Relaxed point defects in Na5BaI7 (Cmcm)

Each is one defect in a periodic cell, named by the atoms that it adds and removes. Nearby atoms may have rearranged, and its site needn't be the most stable one. Unless it was free, the lattice is the bulk crystal's, which may come from another functional.

I in place of one Na atom (Ba6I43Na29, charge -2), relaxed in r2SCAN+rVV10:
78
Lattice="-6.9169 -7.4463 0 6.9169 -7.4463 0 0 0 26.7638" pbc="T T T"
Na -0.004 -14.726 0.19
Na 1.908 -8.27 0.535
Na -1.948 -8.226 0.486
I 4.037 -6.103 0.78
I -4.074 -6.039 0.807
I -0.074 -10.966 0.936
I 0.001 -5.625 1.15
Na -2.359 -3.624 1.926
Na 2.432 -3.635 1.903
I -0.005 -1.604 3.091
I 2.46 -9.07 3.445
I -2.487 -9.03 3.445
Na 4.666 -6.9 3.748
Na -4.7 -6.881 3.756
Na -0.005 -7.12 3.888
I -0.02 -12.331 4.706
I -2.293 -4.957 4.744
I 2.276 -4.949 4.729
Ba -2.321 -10.564 6.615
Ba 2.29 -10.587 6.62
Ba -0.013 -3.071 6.55
I -4.656 -7.981 6.826
I 4.617 -7.99 6.824
I -0.004 -8.025 6.871
I -0.017 -12.157 8.789
I -2.294 -4.673 8.784
I 2.271 -4.673 8.774
Na -4.631 -6.787 9.625
Na 4.594 -6.79 9.618
Na -0.013 -6.774 9.654
I -2.325 -8.786 10.488
I 2.299 -8.792 10.487
I -0.017 -1.329 10.541
Na -0.015 -10.743 11.459
Na -2.314 -3.28 11.514
Na 2.292 -3.276 11.509
I -4.626 -5.364 12.431
I -0.005 -5.362 12.45
I 4.606 -5.365 12.42
Na -2.323 -7.397 13.348
Na -0.008 -14.838 13.409
Na 2.319 -7.403 13.351
I -0.004 -9.451 14.249
I -4.611 -9.422 14.342
I 4.607 -9.423 14.346
Na -2.304 -11.506 15.243
Na 2.305 -11.504 15.254
Na -0.001 -4.057 15.289
I -2.323 -6.018 16.188
I 2.326 -6.014 16.183
I -0.001 -13.44 16.288
Na 0.004 -8.057 16.978
Na -4.593 -7.984 17.157
Na 4.589 -7.984 17.165
I -2.257 -10.115 17.993
I 2.267 -10.115 17.999
I 0.003 -2.601 18.003
I 0.017 -6.609 19.612
I -4.556 -6.859 20.013
I 4.56 -6.855 20.019
Ba 0.007 -11.812 20.212
Ba -2.322 -4.149 20.208
Ba 2.336 -4.128 20.21
I 2.246 -9.974 22.08
I -2.217 -9.942 22.079
I 0.005 -2.447 22.182
Na 0.023 -7.554 22.358
Na 4.491 -7.964 23.2
Na -4.501 -7.943 23.166
I -2.368 -5.708 23.377
I 2.397 -5.682 23.382
I -0.003 -13.388 23.752
I 0.023 -8.542 25.009
Na 0 -4.336 24.967
Na -2.011 -11.372 25.211
Na 1.917 -11.329 25.259
I -4.63 -9.656 25.883
I 4.609 -9.698 25.886

I in place of one Na atom (Ba6I43Na29, charge +1, atomic moments summing to 0.7 μB), relaxed in r2SCAN+rVV10:
78
Lattice="-6.9169 -7.4463 0 6.9169 -7.4463 0 0 0 26.7638" pbc="T T T"
I -4.215 -5.846 0.841
I 0.192 -5.616 0.974
I 4.866 -5.371 1.053
Na -2.185 -3.62 1.816
I 0.03 -10.896 1.884
Na 2.231 -3.24 2.026
I 2.053 -9.06 2.819
I -0.169 -1.397 3.011
I -2.606 -8.756 3.412
Na -4.787 -6.724 3.819
Na -0.258 -6.751 3.874
Na 4.617 -6.72 3.953
I 2.23 -4.779 4.693
I -2.502 -4.612 4.731
I -0.103 -12.146 4.96
I 0.018 -7.85 6.737
I 4.501 -7.933 6.715
Ba -2.475 -10.208 6.814
I -4.887 -7.782 6.779
Ba -0.095 -3.04 6.767
Ba 2.23 -10.456 7.058
I -0.197 -12.144 8.791
I -2.335 -4.758 8.835
I 2.238 -4.67 8.771
Na 4.499 -6.789 9.623
Na -4.731 -6.783 9.68
Na -0.02 -6.784 9.672
I -2.375 -8.776 10.368
I 2.25 -8.843 10.411
I -0.1 -1.364 10.407
Na -0.09 -10.715 11.521
Na 2.244 -3.252 11.51
Na -2.333 -3.292 11.564
I -4.678 -5.338 12.45
I 4.55 -5.348 12.439
I -0.021 -5.347 12.469
Na -0.048 -14.798 13.361
Na -2.344 -7.324 13.375
Na 2.282 -7.329 13.41
I -4.632 -9.317 14.289
I -0.023 -9.325 14.278
I 4.579 -9.328 14.32
Na -2.312 -11.396 15.201
Na 2.286 -11.404 15.24
Na -0.003 -3.943 15.25
I 0.001 -13.338 16.365
I -2.297 -5.882 16.357
I 2.323 -5.876 16.359
Na -4.582 -7.909 17.125
Na 0.022 -7.928 17.081
Na 4.618 -7.91 17.15
I -2.252 -10.003 17.935
I 2.339 -10.009 17.973
I 0.019 -2.532 17.971
Ba 0.06 -11.869 19.846
Ba 2.366 -4.343 19.834
Ba -2.256 -4.387 19.881
I 0.079 -6.904 19.981
I -4.542 -6.959 20.088
I 4.635 -6.928 20.092
I -2.221 -10.269 22.007
I 2.382 -10.325 22.082
I 0.082 -2.86 22.092
Na 0.117 -8.137 22.736
Na 4.708 -8.223 22.933
Na -4.506 -8.213 22.972
I -2.145 -6.26 23.791
I 2.408 -6.232 23.817
I 0.095 -13.713 23.878
Na -2.227 -11.756 24.676
Na 2.493 -11.833 24.83
Na 0.093 -4.295 24.843
I 0.108 -9.678 25.495
I -4.448 -9.738 25.828
I 4.701 -9.59 25.848
Na 2.269 -7.712 26.543
Na -2.063 -7.756 26.713
Na -6.676 -7.669 26.729

I in place of one Na atom (Ba6I43Na29, charge -1, atomic moments summing to 0.7 μB), loosely relaxed in r2SCAN+rVV10:
78
Lattice="-6.9169 -7.4463 0 6.9169 -7.4463 0 0 0 26.7638" pbc="T T T"
Na 0.004 -0.045 0.137
I -0.094 -10.659 0.336
Na -2.141 -7.92 0.462
Na 2.201 -7.906 0.541
I -4.297 -5.85 0.939
I 4.319 -5.854 1.002
I 0.004 -5.462 1.169
Na -2.368 -3.517 1.98
Na 2.359 -3.499 1.984
I -0.013 -1.575 3.108
I -2.418 -9.008 3.334
I 2.395 -9.034 3.345
Na -0.008 -7.044 3.894
Na -4.7 -6.906 3.865
Na 4.666 -6.933 3.902
I -0.021 -12.239 4.547
I -2.293 -4.923 4.737
I 2.281 -4.922 4.739
Ba -2.306 -10.559 6.609
Ba 2.285 -10.585 6.621
Ba -0.006 -3.115 6.652
I -4.655 -7.996 6.812
I -0.003 -8.001 6.847
I 4.629 -8.017 6.827
I -0.012 -12.183 8.732
I -2.319 -4.715 8.792
I 2.309 -4.707 8.79
Na -4.632 -6.821 9.652
Na -0.004 -6.798 9.672
Na 4.618 -6.817 9.663
I -2.319 -8.812 10.486
I 2.306 -8.815 10.485
I -0.004 -1.368 10.522
Na -0.006 -10.763 11.454
Na -2.309 -3.306 11.534
Na 2.304 -3.305 11.535
I -4.634 -5.382 12.447
I -0.004 -5.378 12.463
I 4.625 -5.378 12.453
Na -0.003 -14.846 13.406
Na -2.328 -7.401 13.36
Na 2.315 -7.402 13.356
I -0.01 -9.449 14.274
I -4.623 -9.419 14.356
I 4.611 -9.419 14.353
Na -2.312 -11.491 15.262
Na 2.299 -11.493 15.26
Na -0.005 -4.059 15.29
I -2.337 -5.999 16.254
I 2.329 -5.995 16.253
I -0.011 -13.42 16.382
Na -0.004 -8.029 16.981
Na -4.614 -7.989 17.149
Na 4.594 -7.995 17.152
I -2.276 -10.094 18.036
I 2.272 -10.094 18.035
I -0.005 -2.622 18.035
I 0.004 -6.677 19.682
I 4.541 -6.913 20.048
Ba 0.002 -11.893 20.077
I -4.556 -6.919 20.053
Ba -2.345 -4.215 20.159
Ba 2.333 -4.202 20.152
I -2.195 -10.089 22.177
I 2.183 -10.085 22.15
I -0.006 -2.55 22.18
Na -0.047 -7.828 22.33
Na -4.538 -8.021 23.083
Na 4.523 -8.03 23.07
I -2.353 -5.803 23.419
I 2.343 -5.778 23.37
I -0.012 -13.529 23.802
Na -0.007 -4.258 24.947
Na -2.303 -11.661 25.007
Na 2.237 -11.608 25.027
I 0.128 -8.233 25.193
I -4.579 -9.595 25.883
I 4.567 -9.586 25.888

I in place of one Ba atom (Ba5I43Na30, charge +1), loosely relaxed in r2SCAN+rVV10:
78
Lattice="-6.9169 -7.4463 0 6.9169 -7.4463 0 0 0 26.7638" pbc="T T T"
I -4.614 -5.45 0.81
I 4.631 -5.459 0.812
I 0.004 -5.534 0.98
Na 0.003 -10.871 1.806
Na -2.318 -3.52 1.925
Na 2.325 -3.533 1.927
I 0.004 -1.564 2.826
I -2.318 -9.043 3.08
I 2.319 -9.041 3.077
Na -4.683 -6.984 3.441
Na 4.685 -6.989 3.439
Na -0.002 -6.888 3.801
I 0 -12.38 4.549
I -2.505 -5.147 4.701
I 2.508 -5.15 4.708
Ba -2.313 -10.546 6.424
Ba 2.315 -10.54 6.431
I -4.871 -8.08 6.613
I 4.869 -8.08 6.619
I 0.009 -7.997 6.728
I -0.001 -2.633 7.357
I -0.004 -12.186 8.636
I -2.058 -4.462 8.619
I 2.062 -4.462 8.617
Na -0.004 -6.94 9.641
Na -4.784 -6.9 9.723
Na 4.764 -6.902 9.727
I -2.395 -8.807 10.279
I 2.382 -8.81 10.285
I -0.013 -1.269 10.885
Na -0.01 -10.752 11.437
Na -2.303 -3.296 11.653
Na 2.279 -3.274 11.655
I -0.005 -5.431 12.376
I -4.568 -5.344 12.363
I 4.546 -5.334 12.361
Na -2.317 -7.428 13.432
Na 2.305 -7.428 13.438
Na -0.011 -14.773 13.642
I -0.006 -9.458 14.243
I -4.594 -9.404 14.412
I 4.587 -9.409 14.406
Na -2.319 -11.514 15.305
Na 2.309 -11.513 15.303
Na -0.007 -4.09 15.307
I -2.309 -6.026 16.303
I 2.299 -6.022 16.309
I -0.004 -13.412 16.418
Na -0.002 -8.057 17.151
Na -4.604 -8.017 17.237
Na 4.596 -8.019 17.239
I -2.305 -10.126 18.044
I 2.303 -10.128 18.043
I 0.001 -2.675 18.048
I 0.003 -6.895 20.034
Ba 0.002 -11.809 20.119
I -4.596 -6.896 20.097
I 4.598 -6.895 20.096
Ba -2.305 -4.338 20.131
Ba 2.309 -4.343 20.128
I -2.292 -10.058 22.119
I 2.302 -10.05 22.115
I 0.006 -2.634 22.16
Na 0.003 -7.981 22.949
Na -4.601 -8.018 23.008
Na 4.619 -8.016 23.006
I 0.008 -13.427 23.741
I -2.29 -5.964 23.741
I 2.302 -5.966 23.742
Na -2.29 -11.501 24.811
Na 2.304 -11.5 24.801
Na 0.006 -4.064 24.911
I 0.01 -9.434 25.821
I -4.569 -9.484 25.862
I 4.58 -9.483 25.857
Na -2.295 -7.422 26.59
Na 2.314 -7.427 26.603
Na 0.012 -0.053 26.636

I in place of one Ba atom (Ba5I43Na30, charge -1), loosely relaxed in r2SCAN+rVV10:
78
Lattice="-6.9169 -7.4463 0 6.9169 -7.4463 0 0 0 26.7638" pbc="T T T"
I -4.589 -5.458 0.814
I 0.022 -5.495 0.8
I 4.614 -5.446 0.752
Na -0.001 -10.887 1.823
Na -2.252 -3.398 1.818
Na 2.298 -3.361 1.765
I 0.028 -1.354 2.555
I 2.291 -8.945 2.761
I -2.271 -8.942 2.878
Na 4.529 -6.938 3.594
Na -4.615 -6.955 3.687
Na 0.073 -6.952 3.871
I -2.229 -4.959 4.442
I 2.251 -4.8 4.404
I -0.153 -12.378 4.557
I 5.098 -9.019 6.136
Ba -2.524 -10.526 6.513
Ba 2.381 -11.202 6.628
I 0.171 -8.452 6.655
I -4.615 -7.771 6.688
I 3.774 -6.836 7.312
I 2.15 -4.679 8.697
I -0.092 -12.195 8.87
I -2.273 -4.886 8.915
Na -0.019 -6.968 9.451
Na -4.591 -6.902 9.665
Na 4.837 -6.926 10.099
I -2.284 -8.894 10.572
I 2.344 -8.804 10.669
I 0.109 -1.441 10.714
Na 0.067 -10.759 11.585
Na -2.268 -3.391 11.558
Na 2.374 -3.413 11.594
I 0.054 -5.473 12.533
I -4.603 -5.441 12.566
I 4.651 -5.398 12.684
Na -2.269 -7.447 13.404
Na -6.846 -7.451 13.532
Na 2.322 -7.445 13.514
I -4.558 -9.464 14.447
I 0.027 -9.456 14.449
I 4.643 -9.463 14.428
Na 2.34 -11.539 15.322
Na 0.035 -4.1 15.293
Na -2.266 -11.505 15.407
I -2.273 -6.015 16.448
I 0.038 -13.456 16.494
I 2.345 -6.007 16.488
Na 4.652 -8.067 17.197
Na -4.569 -8.047 17.201
Na 0.033 -8.031 17.198
I -2.268 -10.111 18.099
I 2.344 -10.141 18.061
I 0.041 -2.709 18.053
Ba 0.033 -11.864 20.09
I -4.566 -6.968 20.072
I 0.028 -6.969 20.088
I 4.658 -6.965 20.07
Ba -2.259 -4.411 20.095
Ba 2.34 -4.43 20.098
I -2.268 -10.121 22.081
I 2.336 -10.127 22.094
I 0.037 -2.678 22.089
Na -4.567 -8.032 22.952
Na 0.02 -8.046 22.989
Na 4.637 -8.04 22.954
I 0.037 -13.432 23.637
I -2.276 -5.994 23.673
I 2.328 -6.003 23.658
Na -2.288 -11.524 24.79
Na 2.34 -11.522 24.841
Na 0.024 -4.083 24.842
I -4.563 -9.452 25.694
I 0.008 -9.48 25.738
I 4.622 -9.465 25.704
Na 0.019 -14.853 26.578
Na -2.283 -7.476 26.75
Na 2.318 -7.467 26.693

I in place of one Ba atom (Ba5I43Na30, charge -3), relaxed in r2SCAN+rVV10:
78
Lattice="-6.9169 -7.4463 0 6.9169 -7.4463 0 0 0 26.7638" pbc="T T T"
Na -2.319 -7.368 0.134
Na 2.281 -7.38 0.067
I -4.73 -5.413 0.524
I 4.665 -5.428 0.65
I -0.004 -5.366 0.668
Na -2.398 -3.361 1.656
Na 2.346 -3.377 1.698
Na 0.071 -10.864 1.918
I -0.056 -1.492 2.484
I -2.26 -9.008 2.701
I 2.33 -8.887 2.729
Na 4.731 -7.034 3.717
Na -4.799 -7.401 3.936
I -2.759 -5.172 3.97
I 2.555 -4.915 4.229
I 0.152 -12.41 4.547
Na -0.091 -6.272 4.78
Ba -2.343 -11.149 6.689
Ba 3.047 -10.86 6.685
I 0.23 -8.666 6.692
I -4.151 -8.276 6.69
I 4.477 -7.703 6.692
I -0.37 -3.762 6.691
Na -0.091 -6.272 8.602
I 0.148 -12.411 8.836
I 2.552 -4.914 9.154
Na -4.801 -7.402 9.444
I -2.759 -5.174 9.415
Na 4.729 -7.032 9.666
I -2.262 -9.004 10.679
I 2.33 -8.885 10.657
I -0.056 -1.491 10.895
Na 0.069 -10.861 11.463
Na -2.397 -3.361 11.728
Na 2.345 -3.377 11.684
I -0.004 -5.368 12.715
I 4.665 -5.428 12.732
I -4.729 -5.412 12.86
Na -2.319 -7.368 13.248
Na 2.282 -7.38 13.319
Na -0.032 -14.854 13.585
I -4.585 -9.365 14.524
I -0.026 -9.339 14.464
I 4.546 -9.367 14.552
Na -2.287 -11.399 15.36
Na 2.232 -11.379 15.428
Na -0.018 -3.954 15.366
I -0.035 -13.322 16.632
I -2.335 -5.832 16.608
I 2.285 -5.849 16.573
Na -4.609 -7.906 17.199
Na -0.036 -7.891 17.16
Na 4.554 -7.917 17.212
I -2.327 -9.996 18.101
I 2.256 -9.983 18.123
I -0.025 -2.537 18.099
Ba -0.043 -11.774 20.077
I -4.64 -6.875 20.072
I -0.03 -6.854 20.072
I 4.564 -6.867 20.072
Ba -2.325 -4.329 20.077
Ba 2.282 -4.325 20.077
I -2.326 -9.996 22.041
I 2.256 -9.982 22.018
I -0.023 -2.541 22.041
Na -4.61 -7.906 22.946
Na 4.554 -7.916 22.932
Na -0.036 -7.892 22.987
I -0.034 -13.319 23.516
I -2.335 -5.831 23.536
I 2.284 -5.847 23.57
Na 2.234 -11.379 24.716
Na -2.288 -11.397 24.785
Na -0.019 -3.953 24.779
I -4.587 -9.366 25.623
I 4.545 -9.364 25.595
I -0.025 -9.34 25.684
Na -0.033 -14.853 26.559

I in place of one Ba atom (Ba5I43Na30, charge -2, atomic moments summing to 0.7 μB), loosely relaxed in r2SCAN+rVV10:
78
Lattice="-6.9169 -7.4463 0 6.9169 -7.4463 0 0 0 26.7638" pbc="T T T"
Na 2.395 -7.457 0.131
I 4.709 -5.408 0.748
I 0.06 -5.457 0.808
I -4.569 -5.424 0.785
Na 2.374 -3.303 1.731
Na 0.099 -10.836 1.925
Na -2.222 -3.472 1.946
I 0.016 -1.346 2.475
I -2.209 -8.893 2.735
I 2.446 -8.931 2.941
Na 4.802 -6.875 3.777
Na -4.734 -7.205 3.931
Na 0.112 -6.896 4.024
I 2.442 -4.859 4.259
I -2.477 -5.2 4.491
I 0.189 -12.249 4.638
I -0.511 -3.048 6.159
Ba -2.47 -11.056 6.727
Ba 2.783 -10.442 6.672
I -4.703 -8.378 6.737
I -0.11 -8.399 6.7
I 4.341 -7.304 6.792
I 0.103 -12.194 8.818
I -2.542 -5.043 8.934
I 2.177 -4.742 9.017
Na -0.065 -6.855 9.378
Na -4.769 -7.073 9.51
Na 4.584 -6.728 9.753
I 2.278 -8.826 10.538
I -2.329 -8.886 10.63
I -0.137 -1.34 10.732
Na -0.002 -10.787 11.51
Na -2.378 -3.389 11.47
Na 2.209 -3.268 11.603
I -4.684 -5.418 12.625
I -0.061 -5.412 12.597
I 4.568 -5.367 12.645
Na -2.351 -7.4 13.365
Na 2.252 -7.406 13.351
Na 6.848 -7.371 13.491
I -0.041 -9.401 14.434
I 4.538 -9.409 14.434
I -4.656 -9.389 14.472
Na -2.353 -11.453 15.348
Na 2.253 -11.467 15.315
Na -0.064 -4.022 15.305
I -0.044 -13.386 16.533
I -2.343 -5.944 16.51
I 2.27 -5.939 16.508
Na -4.645 -7.98 17.183
Na -0.033 -7.976 17.174
Na 4.564 -7.992 17.17
I -2.333 -10.069 18.084
I 2.273 -10.079 18.071
I -0.024 -2.636 18.073
Ba -0.003 -11.839 20.059
I -4.613 -6.926 20.064
I -0.005 -6.923 20.086
I 4.602 -6.938 20.083
Ba -2.295 -4.38 20.071
Ba 2.277 -4.385 20.093
I -2.269 -10.084 22.074
I 2.306 -10.108 22.079
I 0.007 -2.646 22.095
Na -4.569 -7.994 22.934
Na 0.051 -7.986 22.999
Na 4.607 -8.019 22.986
I 0.029 -13.399 23.601
I -2.271 -5.959 23.649
I 2.345 -5.942 23.652
Na -2.24 -11.463 24.826
Na 2.352 -11.491 24.84
Na 0.034 -4.036 24.865
I -4.534 -9.401 25.647
I 4.625 -9.439 25.72
I 0.08 -9.412 25.752
Na 0.057 -14.792 26.534
Na -2.253 -7.408 26.747

Na in place of one I atom (Ba6I41Na31, charge +2), loosely relaxed in r2SCAN+rVV10:
78
Lattice="-6.9169 -7.4463 0 6.9169 -7.4463 0 0 0 26.7638" pbc="T T T"
I -0.035 -5.397 0.777
I -4.548 -5.486 0.981
I 4.586 -5.412 1.015
Na -2.315 -3.358 1.812
Na 2.244 -3.432 1.832
Na 0.057 -10.898 1.927
I 0.007 -1.532 3.058
I 2.317 -9.049 3.281
Na 0.173 -6.873 3.326
Na -4.616 -6.974 3.705
Na 4.622 -6.951 3.699
I -1.999 -8.93 3.803
I 2.108 -4.895 4.632
I -2.235 -4.816 4.641
I 0.066 -12.386 4.669
Ba -2.411 -11.071 6.694
Ba 2.301 -10.598 6.691
I -4.692 -8.01 6.692
I 4.507 -7.875 6.689
Na -1.894 -7.072 6.677
Ba -0.052 -2.923 6.692
I 0.066 -12.386 8.713
I 2.106 -4.905 8.748
I -2.234 -4.828 8.739
I -2.011 -8.937 9.59
Na -4.619 -6.975 9.679
Na 4.621 -6.952 9.681
I 2.314 -9.05 10.1
Na 0.163 -6.879 10.055
I 0.007 -1.535 10.321
Na 0.056 -10.901 11.457
Na 2.254 -3.431 11.538
Na -2.315 -3.36 11.571
I -4.548 -5.488 12.402
I 4.587 -5.413 12.369
I -0.033 -5.396 12.603
Na 0.003 -14.856 13.452
Na -2.31 -7.311 13.735
Na 2.335 -7.337 13.656
I -4.567 -9.415 14.25
I -0.002 -9.415 14.186
I 4.598 -9.406 14.295
Na -2.292 -11.504 15.276
Na 2.3 -11.502 15.285
Na 0.013 -3.991 15.383
I 0.007 -13.426 16.287
I 2.308 -5.928 16.424
I -2.3 -5.917 16.479
Na -4.617 -7.983 17.2
Na 0.014 -8.006 17.194
Na 4.617 -7.979 17.198
I -2.299 -10.063 17.996
I 2.303 -10.066 18.006
I 0.006 -2.579 18.048
Ba 0.004 -11.725 20.073
I -4.646 -6.857 20.073
I 0.021 -6.879 20.073
I 4.639 -6.852 20.072
Ba -2.31 -4.334 20.073
Ba 2.316 -4.32 20.073
I -2.298 -10.066 22.148
I 2.304 -10.067 22.139
I 0.006 -2.579 22.098
Na -4.618 -7.985 22.947
Na 4.617 -7.978 22.949
Na 0.014 -8.008 22.952
I -2.3 -5.919 23.665
I 2.307 -5.928 23.723
I 0.007 -13.427 23.86
Na 0.012 -3.991 24.763
Na -2.292 -11.505 24.87
Na 2.299 -11.502 24.86
I -4.567 -9.413 25.892
I 4.596 -9.404 25.852
I -0.004 -9.416 25.961
Na -2.311 -7.31 26.408
Na 2.334 -7.336 26.491
Na 0.002 -14.856 26.695

Na in place of one I atom (Ba6I41Na31, charge -2), loosely relaxed in r2SCAN+rVV10:
78
Lattice="-6.9169 -7.4463 0 6.9169 -7.4463 0 0 0 26.7638" pbc="T T T"
Na 0.005 -14.659 0.012
I -4.608 -5.202 0.911
I 0.001 -5.231 0.902
I 4.616 -5.203 0.911
Na 0.004 -10.586 1.88
Na -2.287 -3.144 1.875
Na 2.297 -3.144 1.875
I -2.303 -8.637 2.823
I 2.31 -8.638 2.825
I 0.005 -1.191 2.847
Na -4.6 -6.677 3.771
Na 0.004 -6.679 3.774
Na 4.612 -6.677 3.769
I 0.004 -12.052 4.596
I -2.299 -4.609 4.595
I 2.309 -4.609 4.596
I -4.603 -7.988 6.584
I 0.004 -7.99 6.592
I 4.612 -7.99 6.582
Ba -2.305 -10.551 6.829
Ba 2.311 -10.549 6.83
Ba 0.003 -3.124 6.831
I 0.004 -12.425 8.727
I -2.324 -5.017 8.716
I 2.332 -5.014 8.715
Na -4.641 -7.07 9.543
Na 4.652 -7.069 9.543
Na 0.004 -7.038 9.541
I -2.297 -9.102 10.337
I 2.306 -9.099 10.335
I 0.005 -1.698 10.261
Na -2.293 -3.607 11.446
Na 2.298 -3.605 11.446
Na 0.005 -11.061 11.495
I -4.607 -5.698 12.347
I 4.61 -5.697 12.348
I 0.003 -5.679 12.391
Na -2.329 -7.664 13.358
Na 2.332 -7.661 13.363
Na -0.003 -14.812 14.092
I -4.582 -9.752 14.241
I 4.578 -9.755 14.245
I 0.002 -9.642 14.262
Na -2.23 -11.82 15.2
Na 2.223 -11.834 15.204
Na 0 -4.314 15.253
I -2.302 -6.272 16.235
I 2.305 -6.265 16.244
Na -4.524 -8.389 17.092
Na 4.521 -8.391 17.095
Na 0 -8.167 17.197
Na -0.005 -13.448 17.392
I 2.188 -10.351 17.988
I -2.187 -10.349 17.989
I 0 -2.957 18.037
I -4.728 -6.917 19.914
I 4.733 -6.921 19.917
I 0.002 -6.802 20.044
Ba -2.529 -4.358 20.237
Ba 2.527 -4.35 20.236
Ba -0.005 -11.645 20.531
I -0.001 -2.576 22.115
I -2.381 -9.772 22.209
I 2.386 -9.769 22.213
Na -4.7 -7.855 22.887
Na 4.704 -7.855 22.888
Na 0.001 -7.834 22.944
I 0.001 -13.248 23.819
I -2.357 -5.807 23.787
I 2.36 -5.809 23.785
Na -2.324 -11.259 24.882
Na 2.329 -11.259 24.885
Na 0.002 -3.894 24.864
I -4.649 -9.224 25.798
I 0.002 -9.223 25.801
I 4.654 -9.223 25.8
Na -2.328 -7.231 26.728
Na 2.33 -7.231 26.728

Na in place of one I atom (Ba6I41Na31, charge +1, atomic moments summing to 0.2 μB), loosely relaxed in r2SCAN+rVV10:
78
Lattice="-6.9169 -7.4463 0 6.9169 -7.4463 0 0 0 26.7638" pbc="T T T"
I 0.004 -5.416 0.866
I -4.587 -5.461 0.956
I 4.602 -5.443 0.963
Na -2.302 -3.385 1.846
Na 0.013 -10.85 1.89
Na 2.323 -3.365 1.902
I 2.324 -8.966 3.131
I -0.011 -1.505 3.067
I -2.257 -8.955 3.217
Na 0.062 -6.915 3.498
Na -4.632 -6.92 3.721
Na 4.623 -6.888 3.721
I 0.064 -12.31 4.64
I 2.176 -4.877 4.655
I -2.288 -4.803 4.669
Ba -2.302 -10.817 6.689
Ba 2.148 -10.313 6.69
I -4.512 -8.051 6.692
I 4.603 -7.861 6.691
Na -1.597 -7.08 6.685
Ba -0.035 -2.95 6.692
I 0.064 -12.315 8.746
I 2.175 -4.88 8.727
I -2.288 -4.806 8.711
Na -4.632 -6.921 9.661
Na 4.624 -6.891 9.661
Na 0.06 -6.919 9.875
I -2.261 -8.954 10.172
I 2.323 -8.967 10.25
I -0.01 -1.507 10.312
Na 0.013 -10.85 11.492
Na -2.301 -3.385 11.536
Na 2.321 -3.369 11.481
I -4.587 -5.461 12.426
I 4.601 -5.443 12.417
I 0.007 -5.419 12.513
Na 0.006 -14.884 13.421
Na -2.298 -7.38 13.522
Na 2.32 -7.405 13.509
I -4.587 -9.435 14.272
I 0.004 -9.43 14.257
I 4.609 -9.43 14.297
Na -2.295 -11.509 15.264
Na 2.307 -11.507 15.271
Na 0.01 -4.035 15.313
I 0.006 -13.437 16.312
I -2.3 -5.971 16.39
I 2.314 -5.975 16.373
Na -4.612 -8.001 17.157
Na 0.011 -8.012 17.161
Na 4.628 -7.999 17.166
I -2.302 -10.087 18.008
I 2.313 -10.089 18.009
I 0.008 -2.628 18.026
Ba 0.009 -11.754 20.075
I -4.631 -6.882 20.073
I 0.017 -6.889 20.073
I 4.633 -6.875 20.072
Ba -2.301 -4.345 20.074
Ba 2.308 -4.332 20.074
I -2.301 -10.088 22.135
I 2.313 -10.09 22.135
I 0.01 -2.629 22.118
Na -4.611 -8 22.988
Na 0.012 -8.011 22.985
Na 4.628 -7.999 22.979
I 0.006 -13.437 23.833
I -2.299 -5.969 23.754
I 2.314 -5.974 23.772
Na 0.01 -4.034 24.831
Na -2.294 -11.508 24.881
Na 2.307 -11.507 24.875
I 4.609 -9.429 25.85
I -4.586 -9.435 25.875
I 0.004 -9.429 25.889
Na -2.299 -7.378 26.62
Na 2.32 -7.404 26.637
Na 0.007 -14.883 26.725

Na in place of one I atom (Ba6I41Na31, charge -1, atomic moments summing to 0.4 μB), relaxed in r2SCAN+rVV10:
78
Lattice="-6.9169 -7.4463 0 6.9169 -7.4463 0 0 0 26.7638" pbc="T T T"
Na 0.002 -14.678 0.028
I -4.606 -5.209 0.921
I 0.006 -5.23 0.908
I 4.615 -5.209 0.922
Na 0.004 -10.587 1.862
Na -2.29 -3.146 1.861
Na 2.3 -3.142 1.856
I -2.303 -8.66 2.853
I 2.314 -8.66 2.853
I 0.005 -1.213 2.884
Na 0.004 -6.705 3.741
Na -4.6 -6.697 3.751
Na 4.611 -6.7 3.751
I 0.004 -12.042 4.619
I -2.3 -4.601 4.613
I 2.312 -4.602 4.611
I -4.604 -7.992 6.596
I 0.001 -7.991 6.6
I 4.61 -7.997 6.596
Ba -2.302 -10.546 6.822
Ba 2.312 -10.545 6.823
Ba 0.003 -3.109 6.824
I 0.004 -12.396 8.71
I -2.32 -4.988 8.694
I 2.326 -4.986 8.692
Na -4.64 -7.071 9.569
Na 4.647 -7.072 9.568
Na 0.003 -7.035 9.569
I 0.004 -1.696 10.235
I -2.298 -9.1 10.302
I 2.302 -9.1 10.303
Na 0.001 -11.058 11.507
Na -2.295 -3.606 11.455
Na 2.299 -3.605 11.452
I -4.608 -5.696 12.342
I 4.609 -5.694 12.342
I 0.004 -5.678 12.382
Na -2.326 -7.659 13.369
Na 2.334 -7.656 13.377
Na -0.003 -14.814 14.087
I -4.582 -9.741 14.235
I 4.582 -9.743 14.238
I 0.003 -9.643 14.254
Na -2.246 -11.821 15.196
Na 2.245 -11.826 15.197
Na 0 -4.311 15.252
I -2.299 -6.261 16.246
I 2.299 -6.261 16.251
Na -4.513 -8.377 17.083
Na 4.509 -8.379 17.084
Na 0 -8.186 17.174
Na -0.007 -13.436 17.358
I -2.2 -10.361 17.989
I 2.201 -10.361 17.989
I -0.001 -2.92 18.027
I -4.731 -6.919 19.92
I 4.733 -6.92 19.92
I 0 -6.851 20.044
Ba -2.456 -4.361 20.217
Ba 2.454 -4.358 20.215
Ba 0.001 -11.652 20.533
I 0.001 -2.558 22.114
I -2.389 -9.785 22.214
I 2.392 -9.784 22.216
Na -4.694 -7.845 22.911
Na 4.695 -7.845 22.912
Na 0.003 -7.821 22.966
I 0 -13.238 23.832
I -2.35 -5.809 23.774
I 2.354 -5.808 23.775
Na -2.333 -11.264 24.892
Na 2.337 -11.265 24.891
Na 0.002 -3.893 24.862
I -4.649 -9.223 25.803
I 0.003 -9.222 25.801
I 4.652 -9.223 25.807
Na -2.324 -7.234 26.73
Na 2.329 -7.235 26.728
